Relaxed crystal structures

Pd2SeS3 (P21), relaxed in r2SCAN:
{"group": "P2_1", "cell": {"a": 5.645, "b": 8.016, "c": 5.544, "beta": 90.21}, "sites": [["Pd", "2a", 0.002, 0, 0.7344], ["Pd", "2a", 0.4948, 0, 0.2411], ["Se", "2a", 0.1109, 0.4056, 0.8644], ["S", "2a", 0.8856, 0.5826, 0.652], ["S", "2a", 0.3871, 0.5739, 0.3675], ["S", "2a", 0.6123, 0.4259, 0.1545]]}

Ta3Pd2Se (P4/nmm), relaxed in r2SCAN:
{"group": "P4/nmm", "origin": 2, "cell": {"a": 3.345, "c": 18.919}, "sites": [["Se", "2c", 0.25, 0.25, 0.079], ["Ta", "2c", 0.25, 0.25, 0.856], ["Ta", "2c", 0.25, 0.25, 0.2326], ["Pd", "2c", 0.25, 0.25, 0.6975], ["Pd", "2c", 0.25, 0.25, 0.3833], ["Ta", "2c", 0.25, 0.25, 0.5459]]}

W5Pd4Se (P4/mmm), relaxed in r2SCAN:
{"group": "P4/mmm", "cell": {"a": 3.23, "c": 14.984}, "sites": [["Se", "1a", 0, 0, 0], ["Pd", "2h", 0.5, 0.5, 0.0973], ["Pd", "2g", 0, 0, 0.2023], ["W", "2h", 0.5, 0.5, 0.2948], ["W", "2g", 0, 0, 0.3949], ["W", "1d", 0.5, 0.5, 0.5]]}

Ta5Pd3Se (P4/nmm), relaxed in r2SCAN:
{"group": "P4/nmm", "origin": 2, "cell": {"a": 3.32, "c": 28.524}, "sites": [["Ta", "2c", 0.25, 0.25, 0.0748], ["Ta", "2c", 0.25, 0.25, 0.2864], ["Ta", "2c", 0.25, 0.25, 0.4001], ["Ta", "2c", 0.25, 0.25, 0.6564], ["Ta", "2c", 0.25, 0.25, 0.8641], ["Pd", "2c", 0.25, 0.25, 0.1828], ["Pd", "2c", 0.25, 0.25, 0.762], ["Pd", "2c", 0.25, 0.25, 0.9725], ["Se", "2c", 0.25, 0.25, 0.5554]]}

Hf4Pd3Se (Im-3m), relaxed in PBEsol:
{"group": "Im-3m", "cell": {"a": 6.576}, "sites": [["Hf", "8c", 0.25, 0.25, 0.25], ["Pd", "6b", 0, 0.5, 0.5], ["Se", "2a", 0, 0, 0]]}

Hf4Pd3Se (Amm2), relaxed in r2SCAN:
{"group": "Amm2", "cell": {"a": 8.54, "b": 3.374, "c": 10.265}, "sites": [["Hf", "2a", 0, 0, 0.161], ["Hf", "2b", 0.5, 0, 0.14], ["Hf", "4c", 0.242, 0, 0.8512], ["Se", "2a", 0, 0, 0.4277], ["Pd", "2b", 0.5, 0, 0.4057], ["Pd", "4c", 0.2583, 0, 0.5852]]}

Ta4WPd3Se (P4/nmm), relaxed in r2SCAN:
{"group": "P4/nmm", "origin": 2, "cell": {"a": 3.305, "c": 28.335}, "sites": [["Ta", "2c", 0.25, 0.25, 0.0756], ["Ta", "2c", 0.25, 0.25, 0.2899], ["Ta", "2c", 0.25, 0.25, 0.3987], ["W", "2c", 0.25, 0.25, 0.6559], ["Ta", "2c", 0.25, 0.25, 0.8626], ["Pd", "2c", 0.25, 0.25, 0.1848], ["Pd", "2c", 0.25, 0.25, 0.7602], ["Pd", "2c", 0.25, 0.25, 0.9722], ["Se", "2c", 0.25, 0.25, 0.5556]]}
